Relaxed point defects in Ga2MgGeN4 (Pmn21)

Each is one defect in a periodic cell, named by the atoms that it adds and removes. Nearby atoms may have rearranged, and its site needn't be the most stable one. Unless it was free, the lattice is the bulk crystal's, which may come from another functional.

Mg in place of one N atom (Ga16Ge8Mg9N31, charge +3), loosely relaxed in r2SCAN+rVV10:
64
Lattice="6.4625 5.4955 -5.1685 6.4625 -5.4955 -5.1685 -6.4625 5.4955 -5.1685" pbc="T T T"
N 6.462 4.753 -13.353
Ga 4.845 3.718 -12.913
Ga 8.079 3.718 -12.913
N 6.462 1.141 -11.026
N 1.748 3.69 -11.003
N 1.694 9.172 -10.96
N 3.133 0.819 -10.941
N 9.791 0.82 -10.942
N 4.833 3.694 -10.929
N 8.092 3.695 -10.93
N 3.235 6.36 -10.903
Mg 6.463 5.086 -10.732
Ga 4.666 1.748 -10.466
Ga 8.259 1.749 -10.466
Ga 1.585 1.874 -10.373
Ge 3.253 4.56 -10.339
Ga 1.605 7.349 -10.327
Mg -0.001 10.138 -10.314
Mg 6.461 3.015 -9.575
N 3.229 -0.982 -8.462
N 9.695 -0.982 -8.462
N 4.994 1.93 -8.477
N 7.93 1.93 -8.477
N 3.224 4.512 -8.479
N -1.526 1.922 -8.421
N 1.525 1.921 -8.419
N 6.462 4.693 -8.399
N -1.518 7.396 -8.382
N 1.516 7.396 -8.382
N 6.462 -0.807 -8.298
N 0 4.731 -8.291
Ga 4.853 -1.78 -7.772
Ga 8.071 -1.78 -7.771
Mg 3.251 0.975 -7.815
Mg 9.673 0.975 -7.816
Ge -0.002 1.096 -7.788
Ga -1.603 3.753 -7.784
Ga 1.602 3.753 -7.783
Mg 3.249 6.445 -7.85
Ge 0 6.518 -7.752
Ge 6.462 0.96 -7.742
Ga 4.789 3.753 -7.698
Ga 8.134 3.752 -7.698
N 6.462 -4.44 -5.928
N 6.462 1.056 -5.886
N 4.714 -1.806 -5.835
N -1.717 3.722 -5.837
N 1.717 3.721 -5.837
N 4.768 3.677 -5.791
N 3.226 0.865 -5.734
Ga 4.877 -3.621 -5.206
Ge 3.209 -0.935 -5.17
Mg 6.462 -0.884 -5.211
Ga -1.713 1.938 -5.189
Ga 1.715 1.939 -5.187
Ga 4.859 1.854 -5.158
Ge -3.258 4.546 -5.158
Ge 3.257 4.547 -5.158
Mg 0 4.653 -5.206
N 3.237 -0.984 -3.31
N -1.498 1.885 -3.284
N 1.497 1.884 -3.283
Mg 3.213 0.948 -2.68
Ge -0.001 0.992 -2.626

Mg in place of one N atom (Ga16Ge8Mg9N31, charge +5), loosely relaxed in r2SCAN+rVV10:
64
Lattice="6.4625 5.4955 -5.1685 6.4625 -5.4955 -5.1685 -6.4625 5.4955 -5.1685" pbc="T T T"
N 6.461 4.767 -13.231
Ga 4.784 3.675 -12.913
Ga 8.14 3.676 -12.913
N 6.462 1.127 -11.025
N 1.748 3.713 -10.999
Mg 6.462 4.958 -11.01
N 3.153 0.832 -10.936
N 9.771 0.832 -10.934
N 4.82 3.68 -10.938
N 8.104 3.68 -10.938
N 3.242 6.347 -10.897
N 1.709 9.162 -10.949
Ga 4.696 1.739 -10.442
Ga 8.228 1.74 -10.441
Ga 1.635 1.906 -10.443
Ge 3.261 4.55 -10.317
Ga 1.575 7.339 -10.33
Mg 6.46 3.064 -9.546
N 3.239 -0.978 -8.464
N 9.684 -0.978 -8.464
N 4.995 1.935 -8.469
N 7.928 1.936 -8.469
N 3.219 4.504 -8.465
N -1.56 1.93 -8.44
N 1.56 1.931 -8.44
N 6.462 4.697 -8.358
N -1.513 7.382 -8.393
N 1.512 7.383 -8.393
N 6.462 -0.798 -8.306
Ge 0 1.08 -8.257
N -0.001 4.721 -8.277
Ga 4.87 -1.745 -7.756
Ga 8.053 -1.745 -7.755
Mg 3.268 0.972 -7.805
Mg 9.656 0.972 -7.806
Ga -1.598 3.762 -7.771
Ga 1.597 3.762 -7.772
Mg 3.225 6.42 -7.819
Ge 6.462 0.967 -7.749
Ga 4.78 3.746 -7.689
Ga 8.144 3.746 -7.689
Ge 0 6.51 -7.741
N 6.462 -4.439 -5.878
N 6.462 1.049 -5.896
N 4.714 -1.782 -5.831
N -1.723 3.713 -5.828
N 1.723 3.713 -5.828
N 4.753 3.667 -5.78
N 3.221 0.851 -5.727
Ga 4.827 -3.589 -5.275
Mg 6.462 -0.876 -5.194
Ga 4.887 1.844 -5.162
Ge -3.267 4.575 -5.155
Mg 0 4.643 -5.203
Ge 3.267 4.575 -5.154
Mg 6.463 4.583 -5.219
Ge 3.201 -0.946 -5.149
Ga -1.942 2.036 -5.042
Ga 1.942 2.036 -5.043
N 3.243 -0.992 -3.297
N -1.502 1.889 -3.226
N 1.501 1.889 -3.226
Mg 3.236 0.924 -2.652
Ge 0 0.972 -2.612

Mg in place of one N atom (Ga16Ge8Mg9N31, charge -1), loosely relaxed in r2SCAN+rVV10:
64
Lattice="6.4625 5.4955 -5.1685 6.4625 -5.4955 -5.1685 -6.4625 5.4955 -5.1685" pbc="T T T"
N 6.352 4.492 -13.412
Ga 8.033 3.66 -12.952
Ga 4.791 3.589 -12.871
Mg 3.318 6.442 -12.947
N 6.482 1.032 -11.078
N 8.174 3.645 -11.003
N 1.728 9.175 -10.972
N 1.624 3.65 -10.913
N 4.672 3.615 -10.938
N 3.195 6.327 -10.882
N 9.661 0.841 -10.839
Ga 1.968 1.538 -10.366
Ga 4.85 1.793 -10.353
Ga 8.07 1.835 -10.343
Ge 3.173 4.529 -10.284
Mg 6.423 4.519 -10.33
Ga 1.627 7.354 -10.343
Mg 0.005 10.124 -10.307
Mg 0.378 2.754 -9.238
N 3.213 -1.005 -8.473
N 9.687 -1.011 -8.374
N 4.893 1.85 -8.406
N 7.987 1.844 -8.404
N -1.354 1.86 -8.429
N -0.03 4.646 -8.377
N 3.326 4.615 -8.43
N -1.537 7.302 -8.443
N 1.507 7.318 -8.409
N 6.481 4.658 -8.256
N 6.434 -0.799 -8.242
Mg 2.954 1.038 -7.878
Ga 4.827 -1.787 -7.753
Ge 6.435 1.018 -7.787
Ge -0.018 6.43 -7.793
Ga 8.045 -1.812 -7.708
Ga -1.633 3.679 -7.713
Ga 4.859 3.699 -7.749
Ga 8.068 3.67 -7.742
Mg 3.221 6.467 -7.742
Ge 0.25 0.775 -7.627
Ga 1.88 3.568 -7.563
N -2.972 6.156 -5.976
N 6.462 -4.422 -5.874
N 6.439 1.206 -5.936
N 4.758 -1.827 -5.799
N -1.686 3.572 -5.79
N 4.724 3.714 -5.797
N -0.056 0.946 -5.733
N 3.192 0.86 -5.712
N 1.704 3.728 -5.628
Mg 6.405 -0.672 -5.381
Ga 4.775 -3.707 -5.223
Ge 3.21 -0.956 -5.2
Ga 1.554 1.84 -5.152
Ga 4.792 1.89 -5.202
Ge -3.181 4.49 -5.18
Mg -0.029 4.607 -5.165
Ga -1.646 1.762 -5.124
Ge 3.233 4.562 -5.064
N 3.217 -1.099 -3.336
N -1.532 1.885 -3.185
N 1.503 1.859 -3.194
Mg 3.23 0.856 -2.782
Ge -0.017 0.978 -2.565

Mg in place of one N atom (Ga16Ge8Mg9N31, charge -3), loosely relaxed in r2SCAN+rVV10:
64
Lattice="6.4625 5.4955 -5.1685 6.4625 -5.4955 -5.1685 -6.4625 5.4955 -5.1685" pbc="T T T"
N 6.462 4.431 -13.742
Ga 4.932 3.705 -12.926
Ga 7.992 3.705 -12.927
Mg 3.313 6.45 -12.893
N 6.463 1.044 -11.002
N 4.693 3.578 -10.971
N 8.231 3.579 -10.971
N 1.708 3.789 -11.003
N 1.747 9.131 -10.983
N 3.206 0.847 -10.922
N 9.719 0.847 -10.922
N 3.135 6.383 -10.823
Ga 1.662 1.943 -10.43
Ga 4.786 1.774 -10.326
Ga 8.139 1.775 -10.326
Mg 0 4.635 -10.307
Ge 3.251 4.588 -10.325
Ga 1.579 7.351 -10.279
Mg 6.462 4.239 -10.134
N -1.684 1.98 -8.567
N 1.686 1.979 -8.568
N 3.261 4.527 -8.459
N 3.189 -0.985 -8.441
N 9.735 -0.984 -8.441
N 4.937 1.831 -8.384
N 7.989 1.831 -8.384
N -1.518 7.316 -8.35
N 1.517 7.316 -8.35
N 6.462 -0.794 -8.316
Mg 0.001 0.946 -8.337
N 0 4.675 -8.233
N 6.462 4.607 -8.086
Mg 3.225 6.425 -7.783
Ga 4.834 -1.729 -7.747
Ga 8.09 -1.729 -7.748
Mg 3.151 0.955 -7.726
Ge 6.463 0.983 -7.739
Ga -1.627 3.649 -7.747
Ga 1.626 3.648 -7.747
Ga 4.791 3.649 -7.726
Ga 8.133 3.649 -7.726
Ge 0 6.465 -7.707
Ge -0.001 0.851 -5.963
N 6.462 -4.389 -5.902
N 6.462 1.067 -5.872
N 4.754 -1.707 -5.833
N 4.716 3.636 -5.815
N -1.784 3.755 -5.789
N 1.784 3.755 -5.789
N 3.326 0.887 -5.655
Mg 6.462 4.577 -5.409
Ga 4.801 -3.553 -5.261
Ge 3.211 -0.907 -5.156
Mg 0 4.548 -5.23
Ga -1.727 1.92 -5.089
Ga 1.726 1.92 -5.09
Ga 4.882 1.856 -5.111
Ge -3.283 4.592 -5.142
Ge 3.282 4.592 -5.141
N 3.201 -0.969 -3.29
N -1.566 1.933 -3.115
N 1.565 1.933 -3.117
Ge 0 1.008 -2.652
Mg 3.237 0.93 -2.615

Mg in place of one N atom (Ga16Ge8Mg9N31, charge +2, atomic moments summing to 0.7 μB), loosely relaxed in r2SCAN+rVV10:
64
Lattice="6.4625 5.4955 -5.1685 6.4625 -5.4955 -5.1685 -6.4625 5.4955 -5.1685" pbc="T T T"
N 6.462 4.686 -13.465
Ga 4.858 3.712 -12.94
Ga 8.068 3.713 -12.942
N 6.462 1.145 -11.029
N 1.752 3.712 -10.986
N 1.712 9.162 -10.964
N 3.148 0.813 -10.94
N 9.774 0.812 -10.95
N 4.843 3.704 -10.942
N 8.083 3.704 -10.945
N 3.288 6.378 -10.88
Mg 6.467 5.148 -10.774
Ga 4.671 1.757 -10.464
Ga 8.254 1.757 -10.467
Ga 1.59 1.877 -10.385
Ge 3.268 4.573 -10.336
Ga 1.631 7.342 -10.33
Mg 6.462 3.055 -9.585
N 3.23 -0.975 -8.461
N 9.696 -0.974 -8.459
N -1.542 1.922 -8.475
N 1.518 1.912 -8.455
N 4.992 1.934 -8.476
N 7.929 1.935 -8.478
N 3.223 4.505 -8.475
N 6.462 4.694 -8.364
N -1.52 7.378 -8.385
N 1.521 7.378 -8.387
N 6.464 -0.799 -8.301
N 0 4.72 -8.281
Ga 4.85 -1.766 -7.757
Ge -0.022 1.05 -7.827
Mg 3.224 0.985 -7.802
Mg 9.693 0.985 -7.803
Ga -1.604 3.724 -7.788
Ga 1.6 3.72 -7.78
Mg 3.246 6.437 -7.85
Ge 0.001 6.509 -7.756
Ga 8.077 -1.764 -7.748
Ge 6.461 0.967 -7.744
Ga 4.786 3.754 -7.693
Ga 8.139 3.755 -7.696
N 6.461 -4.44 -5.92
N 6.464 1.064 -5.885
N 4.711 -1.781 -5.828
N -1.704 3.707 -5.835
N 1.706 3.703 -5.829
N 4.752 3.668 -5.793
N 3.179 0.885 -5.711
Ga 4.866 -3.617 -5.23
Ge 3.197 -0.92 -5.172
Mg 6.462 -0.879 -5.195
Ga 4.833 1.847 -5.161
Ge -3.239 4.536 -5.158
Ge 3.239 4.536 -5.157
Mg 6.463 4.626 -5.195
Mg 0.002 4.655 -5.213
Ga -1.578 1.92 -5.145
Ga 1.58 1.916 -5.127
N 3.237 -0.985 -3.31
N -1.514 1.903 -3.214
N 1.524 1.907 -3.196
Mg 3.22 0.942 -2.673
Ge 0.004 1.009 -2.615

Mg in place of one N atom (Ga16Ge8Mg9N31, charge +4, atomic moments summing to 0.5 μB), loosely relaxed in r2SCAN+rVV10:
64
Lattice="6.4625 5.4955 -5.1685 6.4625 -5.4955 -5.1685 -6.4625 5.4955 -5.1685" pbc="T T T"
N 6.462 4.746 -13.305
Ga 4.813 3.695 -12.908
Ga 8.111 3.695 -12.908
N 6.462 1.138 -11.024
N 1.746 3.696 -11.001
N 1.696 9.169 -10.955
N 3.141 0.823 -10.937
N 9.784 0.824 -10.937
N 4.829 3.69 -10.934
N 8.095 3.69 -10.934
N 3.232 6.352 -10.899
Mg 6.462 5.051 -10.836
Ga 4.677 1.745 -10.454
Ga 8.247 1.745 -10.454
Ga 1.602 1.883 -10.412
Ge 3.256 4.552 -10.33
Ga 1.589 7.347 -10.328
Mg 6.462 3.036 -9.565
N 3.233 -0.979 -8.461
N 9.69 -0.979 -8.462
N 4.995 1.933 -8.473
N 7.928 1.933 -8.473
N 3.224 4.509 -8.473
N -1.545 1.929 -8.433
N 1.544 1.929 -8.432
N 6.462 4.698 -8.393
N -1.516 7.39 -8.387
N 1.515 7.389 -8.387
N 6.462 -0.804 -8.302
N -0.001 4.727 -8.284
Ge 0 1.087 -8.003
Ga 4.861 -1.765 -7.766
Ga 8.063 -1.765 -7.766
Mg 3.263 0.974 -7.81
Mg 9.661 0.974 -7.81
Ga -1.603 3.763 -7.778
Ga 1.602 3.763 -7.778
Mg 3.238 6.434 -7.836
Ge 6.462 0.963 -7.745
Ga 4.789 3.751 -7.695
Ga 8.135 3.751 -7.695
Ge 0 6.516 -7.746
N 6.462 -4.445 -5.913
N 6.462 1.052 -5.89
N 4.715 -1.8 -5.832
N -1.721 3.719 -5.834
N 1.721 3.719 -5.835
N 4.766 3.673 -5.787
N 3.23 0.857 -5.73
Ga 4.86 -3.613 -5.244
Ge 3.206 -0.944 -5.161
Mg 6.462 -0.88 -5.203
Ga 4.873 1.851 -5.159
Ge -3.266 4.557 -5.155
Ge 3.265 4.557 -5.155
Mg 6.462 4.619 -5.168
Mg 0 4.65 -5.206
Ga -1.825 1.983 -5.12
Ga 1.823 1.983 -5.121
N 3.237 -0.987 -3.305
N -1.5 1.886 -3.256
N 1.499 1.886 -3.256
Mg 3.224 0.938 -2.667
Ge -0.001 0.981 -2.623

Mg in place of one N atom (Ga16Ge8Mg9N31, charge -2, atomic moments summing to 0.6 μB), loosely relaxed in r2SCAN+rVV10:
64
Lattice="6.4625 5.4955 -5.1685 6.4625 -5.4955 -5.1685 -6.4625 5.4955 -5.1685" pbc="T T T"
N 6.462 4.404 -13.726
Ga 4.915 3.689 -12.934
Ga 8.009 3.689 -12.934
Mg 3.285 6.447 -12.899
N 6.463 1.065 -11.01
N 4.685 3.593 -10.978
N 8.24 3.593 -10.978
N 1.704 3.773 -10.995
N 1.747 9.137 -10.998
N 3.204 0.853 -10.907
N 9.72 0.852 -10.907
N 3.139 6.384 -10.828
Ga 1.673 1.944 -10.388
Ga 4.787 1.782 -10.33
Ga 8.138 1.782 -10.33
Mg 0 4.641 -10.31
Ge 3.239 4.591 -10.326
Ga 1.579 7.353 -10.287
Mg 6.463 4.183 -10.185
N -1.663 1.967 -8.506
N 1.662 1.966 -8.506
N 3.256 4.528 -8.462
N 3.199 -0.993 -8.444
N 9.725 -0.993 -8.444
Mg 0 0.895 -8.431
N 4.945 1.848 -8.392
N 7.979 1.848 -8.391
N -1.525 7.31 -8.357
N 1.524 7.31 -8.357
N 6.462 -0.793 -8.308
N 0 4.677 -8.234
N 6.462 4.657 -8.162
Mg 3.229 6.426 -7.776
Ga 4.84 -1.738 -7.744
Ga 8.085 -1.738 -7.744
Mg 3.177 0.952 -7.731
Ge 6.462 0.988 -7.741
Ga -1.63 3.669 -7.747
Ga 1.629 3.669 -7.747
Ga 4.799 3.666 -7.742
Ga 8.125 3.667 -7.742
Ge 0 6.47 -7.716
Ge 0 0.861 -6.003
N 6.462 1.07 -5.875
N 6.462 -4.405 -5.841
N 4.758 -1.723 -5.826
N 4.715 3.642 -5.83
N -1.771 3.755 -5.788
N 1.77 3.753 -5.787
N 3.323 0.888 -5.659
Mg 6.462 4.546 -5.386
Ga 4.79 -3.552 -5.219
Ge 3.223 -0.905 -5.158
Mg 0 4.578 -5.219
Ga -1.746 1.934 -5.087
Ga 1.745 1.932 -5.087
Ga 4.883 1.858 -5.119
Ge -3.279 4.589 -5.144
Ge 3.278 4.589 -5.144
N 3.205 -0.967 -3.294
N -1.547 1.916 -3.122
N 1.546 1.916 -3.122
Mg 3.232 0.93 -2.607
Ge 0 1.02 -2.575

Mg in place of one Ga atom (Ga15Ge8Mg9N32, charge -1), relaxed in r2SCAN+rVV10:
64
Lattice="6.4625 5.4955 -5.1685 6.4625 -5.4955 -5.1685 -6.4625 5.4955 -5.1685" pbc="T T T"
N 6.462 4.656 -13.448
Ga 4.853 3.669 -12.919
Ga 8.073 3.67 -12.932
N 6.476 1.048 -11.049
N 1.709 3.742 -11.003
N 4.744 3.655 -10.977
N 8.182 3.658 -10.983
N 1.725 9.154 -10.977
N 3.305 0.797 -10.898
N 9.676 0.842 -10.872
N 3.245 6.352 -10.869
Mg 1.627 1.828 -10.358
Mg 6.459 4.582 -10.371
Ga 4.833 1.816 -10.347
Ga 8.086 1.833 -10.336
Ge 3.216 4.543 -10.348
Ga 1.63 7.326 -10.345
N 3.236 -1.045 -8.466
N 9.7 -1.035 -8.47
N 3.23 4.463 -8.466
N -1.517 1.834 -8.395
N 4.949 1.841 -8.394
N 7.977 1.838 -8.39
N -1.512 7.338 -8.398
N 1.513 7.335 -8.4
N 6.455 -0.832 -8.299
N 1.519 1.834 -8.327
N 6.464 4.648 -8.299
N -0.003 4.66 -8.281
Ga 4.856 -1.832 -7.755
Mg 3.224 0.904 -7.792
Mg 9.696 0.903 -7.78
Ge 6.459 0.961 -7.75
Ga 1.609 3.647 -7.756
Ga -1.607 3.659 -7.756
Ga 4.852 3.669 -7.762
Ga 8.069 3.669 -7.751
Mg 3.23 6.4 -7.785
Ge 0 6.457 -7.75
Ga 8.072 -1.819 -7.741
Ge 0.014 0.97 -7.741
N 6.392 -4.499 -5.899
N -0.003 1.022 -5.861
N 6.459 1.05 -5.879
N 4.745 -1.837 -5.809
N -1.699 3.634 -5.815
N 1.715 3.662 -5.8
N 4.74 3.653 -5.815
N 3.233 0.838 -5.696
Ga 4.842 -3.679 -5.179
Ge 3.233 -0.96 -5.167
Mg 6.467 -0.899 -5.198
Ga -1.614 1.823 -5.166
Ga 1.615 1.829 -5.168
Ga 4.836 1.832 -5.172
Ge -3.205 4.539 -5.178
Ge 3.229 4.54 -5.169
Mg -0.002 4.597 -5.208
Mg 6.46 4.597 -5.2
N 3.231 -1.044 -3.298
N -1.522 1.842 -3.231
N 1.507 1.84 -3.219
Mg 3.232 0.903 -2.607
Ge -0.016 0.955 -2.567

Mg in place of one Ge atom (Ga16Ge7Mg9N32, charge -1, atomic moments summing to 0.7 μB), loosely relaxed in r2SCAN+rVV10:
64
Lattice="6.4625 5.4955 -5.1685 6.4625 -5.4955 -5.1685 -6.4625 5.4955 -5.1685" pbc="T T T"
N 6.458 4.494 -13.495
Ga 4.878 3.636 -12.932
Ga 8.044 3.641 -12.932
N 6.463 1.04 -11.045
N 4.737 3.638 -10.974
N 8.187 3.639 -10.974
N 1.716 3.692 -10.992
N 1.72 9.144 -10.983
N 3.229 0.833 -10.874
N 9.696 0.833 -10.873
N 3.243 6.341 -10.871
Mg 6.461 4.594 -10.373
Ga 4.831 1.821 -10.338
Ga 8.093 1.822 -10.338
Ga 1.624 1.859 -10.348
Ge 3.24 4.545 -10.338
Ga 1.632 7.319 -10.335
N 3.218 -1.039 -8.462
N 9.705 -1.043 -8.462
N -1.591 1.933 -8.46
N 1.583 1.93 -8.458
N 3.257 4.488 -8.464
N 4.943 1.832 -8.391
N 7.981 1.831 -8.391
N -1.534 7.284 -8.395
N 1.533 7.289 -8.394
N 6.462 -0.831 -8.299
N 6.463 4.648 -8.269
N 0.004 4.661 -8.278
Ga 4.848 -1.811 -7.758
Ga 8.076 -1.813 -7.757
Mg 3.197 0.903 -7.78
Mg 9.724 0.897 -7.778
Ga -1.615 3.683 -7.754
Ga 1.624 3.678 -7.757
Ga 4.855 3.666 -7.754
Ga 8.07 3.665 -7.753
Mg 3.246 6.405 -7.773
Ge 0.001 6.453 -7.752
Mg 0.002 0.902 -7.725
Ge 6.462 0.956 -7.746
N 6.463 -4.452 -5.878
N 6.462 1.041 -5.877
N 4.747 -1.803 -5.824
N 4.742 3.647 -5.815
N -1.721 3.664 -5.806
N 1.722 3.664 -5.807
N 3.219 0.845 -5.703
N -0.001 1.017 -5.741
Ga 4.839 -3.637 -5.185
Ge 3.223 -0.951 -5.171
Mg 6.463 -0.898 -5.186
Ga -1.586 1.821 -5.157
Ga 1.584 1.821 -5.158
Ga 4.83 1.823 -5.167
Ge -3.237 4.531 -5.163
Ge 3.236 4.53 -5.163
Mg 0.001 4.586 -5.21
Mg 6.461 4.585 -5.18
N 3.21 -1.016 -3.296
N -1.522 1.859 -3.193
N 1.523 1.857 -3.193
Mg 3.217 0.906 -2.605
Ge 0 0.966 -2.591

Ga in place of one N atom (Ga17Ge8Mg8N31, charge +2), loosely relaxed in r2SCAN+rVV10:
64
Lattice="6.4625 5.4955 -5.1685 6.4625 -5.4955 -5.1685 -6.4625 5.4955 -5.1685" pbc="T T T"
N 6.461 4.559 -13.766
Ga 4.896 3.715 -13.016
Ga 8.028 3.715 -13.02
N 6.462 1.117 -11.049
N 1.779 3.706 -10.971
N 4.913 3.827 -10.985
N 8.009 3.833 -10.987
N 1.784 9.144 -10.953
N 3.199 0.832 -10.917
N 9.723 0.834 -10.916
Ga 6.475 5.468 -10.939
N 3.26 6.383 -10.88
Ga 4.739 1.791 -10.465
Ga 8.182 1.792 -10.464
Ga 1.613 1.871 -10.365
Ge 3.279 4.593 -10.335
Ga 1.624 7.345 -10.313
Mg 6.461 3.311 -9.586
N 3.238 -0.981 -8.45
N 5 1.96 -8.5
N 7.924 1.96 -8.5
N 3.207 4.489 -8.474
N 9.687 -0.981 -8.449
N -1.517 1.865 -8.447
N 1.514 1.864 -8.446
N -1.527 7.349 -8.373
N 1.527 7.348 -8.374
N 6.462 -0.792 -8.277
N 0 4.691 -8.296
N 6.462 4.653 -8.078
Ge -0.002 0.854 -7.951
Mg 3.235 0.979 -7.806
Ge 6.462 0.998 -7.767
Mg 9.688 0.979 -7.806
Ga -1.578 3.67 -7.781
Ga 1.577 3.67 -7.78
Mg 3.233 6.414 -7.807
Ge 0 6.478 -7.769
Ga 4.845 -1.765 -7.726
Ga 8.08 -1.764 -7.724
Ga 4.74 3.725 -7.662
Ga 8.183 3.725 -7.664
N 6.462 -4.384 -5.894
N 6.462 1.08 -5.898
N 4.683 -1.79 -5.805
N 4.678 3.649 -5.783
N -1.673 3.661 -5.818
N 1.673 3.66 -5.816
N 3.203 0.889 -5.71
Mg 6.462 4.597 -5.432
Ga 4.848 -3.624 -5.198
Ge 3.184 -0.901 -5.167
Mg 6.462 -0.884 -5.211
Mg 0 4.639 -5.192
Ga -1.662 1.895 -5.057
Ga 1.658 1.895 -5.052
Ga 4.839 1.85 -5.143
Ge -3.198 4.541 -5.144
Ge 3.197 4.541 -5.143
N 3.254 -1.007 -3.306
N -1.53 1.899 -3.159
N 1.531 1.901 -3.153
Mg 3.23 0.918 -2.639
Ge 0 1.01 -2.579

Ga in place of one N atom (Ga17Ge8Mg8N31, charge +4), loosely relaxed in r2SCAN+rVV10:
64
Lattice="6.4625 5.4955 -5.1685 6.4625 -5.4955 -5.1685 -6.4625 5.4955 -5.1685" pbc="T T T"
N 6.463 4.697 -13.459
Ga 4.849 3.719 -12.938
Ga 8.076 3.719 -12.939
N 6.462 1.138 -11.031
N 1.768 3.681 -10.995
N 1.711 9.174 -10.976
N 3.157 0.826 -10.933
N 9.766 0.826 -10.93
N 4.886 3.783 -10.938
N 8.039 3.783 -10.938
N 3.212 6.368 -10.901
Ga 6.467 5.174 -10.637
Ga 4.691 1.752 -10.466
Ga 8.232 1.755 -10.465
Ga 1.603 1.868 -10.38
Ge 3.249 4.582 -10.333
Ga 1.592 7.356 -10.323
Mg 6.459 3.027 -9.558
N 3.23 -0.982 -8.464
N 9.694 -0.982 -8.463
N 4.997 1.94 -8.485
N 7.925 1.941 -8.485
N 3.21 4.508 -8.478
N -1.527 1.897 -8.401
N 1.528 1.898 -8.402
N 6.463 4.722 -8.422
N -1.517 7.394 -8.376
N 1.517 7.394 -8.377
N 6.462 -0.807 -8.286
N 0 4.721 -8.293
Ge 0.001 1.002 -7.961
Ga 4.85 -1.775 -7.762
Ga 8.075 -1.775 -7.762
Mg 3.265 0.969 -7.809
Mg 9.659 0.97 -7.811
Ga -1.59 3.739 -7.776
Ga 1.59 3.739 -7.776
Mg 3.236 6.437 -7.831
Ge 0 6.511 -7.758
Ge 6.461 0.963 -7.74
Ga 4.761 3.745 -7.705
Ga 8.162 3.746 -7.705
N 6.462 -4.435 -5.916
N 6.462 1.059 -5.885
N 4.697 -1.815 -5.827
N -1.704 3.691 -5.831
N 1.704 3.688 -5.831
N 4.752 3.678 -5.808
N 3.251 0.871 -5.73
Ga 4.858 -3.628 -5.211
Ge 3.214 -0.916 -5.165
Mg 6.463 -0.888 -5.215
Ga 4.868 1.861 -5.154
Ge -3.244 4.545 -5.159
Ge 3.243 4.542 -5.158
Mg 0.001 4.641 -5.195
Mg 6.462 4.619 -5.22
Ga -1.778 1.93 -5.134
Ga 1.769 1.923 -5.136
N 3.252 -0.99 -3.31
N -1.511 1.887 -3.254
N 1.508 1.888 -3.253
Mg 3.224 0.942 -2.667
Ge -0.001 1.019 -2.612

Ga in place of one N atom (Ga17Ge8Mg8N31, charge +6), loosely relaxed in r2SCAN+rVV10:
64
Lattice="6.4625 5.4955 -5.1685 6.4625 -5.4955 -5.1685 -6.4625 5.4955 -5.1685" pbc="T T T"
N 6.463 4.662 -13.418
Ga 4.816 3.752 -12.883
Ga 8.109 3.751 -12.883
N 6.461 1.065 -11.039
N 4.689 3.688 -10.964
N 8.236 3.687 -10.963
N 1.751 9.227 -10.954
N 3.383 0.777 -10.911
N 9.54 0.777 -10.912
N 1.613 3.612 -10.849
N 3.209 6.352 -10.841
Ga 1.852 1.664 -10.488
Ga 1.63 7.408 -10.353
Ga 4.843 1.891 -10.318
Ga 8.08 1.89 -10.319
Ge 3.2 4.564 -10.294
Mg 6.462 4.571 -10.314
Mg 0 10.09 -10.327
Ga -0.002 2.859 -9.639
N -1.405 1.926 -8.467
N 1.406 1.927 -8.467
N 3.257 -0.999 -8.42
N 9.668 -0.997 -8.42
N 4.917 1.937 -8.407
N 8.007 1.936 -8.408
N 3.234 4.495 -8.439
N -1.534 7.403 -8.411
N 1.533 7.403 -8.411
N 6.463 4.723 -8.232
N 6.462 -0.756 -8.137
Ga 4.844 -1.834 -7.773
Ga 8.081 -1.833 -7.773
Ge 6.462 1.151 -7.809
Mg 3.181 6.412 -7.807
Mg 3.288 0.905 -7.749
Mg 9.637 0.908 -7.75
Ga 4.892 3.747 -7.713
Ga 8.033 3.745 -7.713
Ge -0.001 6.873 -7.654
Ge 0.001 0.891 -7.632
Ga -1.986 3.494 -7.543
Ga 1.985 3.495 -7.543
Mg 6.464 -0.646 -5.986
N 6.462 1.275 -5.935
N 6.462 -4.366 -5.782
N 0 1.02 -5.808
N 4.711 3.732 -5.785
N 4.851 -1.884 -5.68
N 3.252 0.856 -5.673
N -1.68 3.617 -5.728
N 1.679 3.617 -5.728
Ga 4.61 -3.835 -5.323
Ga 4.832 1.913 -5.184
Ge 3.263 -0.932 -5.127
Ga -1.618 1.771 -5.083
Ga 1.618 1.773 -5.082
Ge -3.2 4.526 -5.11
Ge 3.199 4.526 -5.11
Mg -0.001 4.621 -5.117
N 3.228 -1.001 -3.271
N -1.53 1.848 -3.143
N 1.529 1.849 -3.143
Mg 3.28 0.916 -2.637
Ge 0 0.999 -2.534
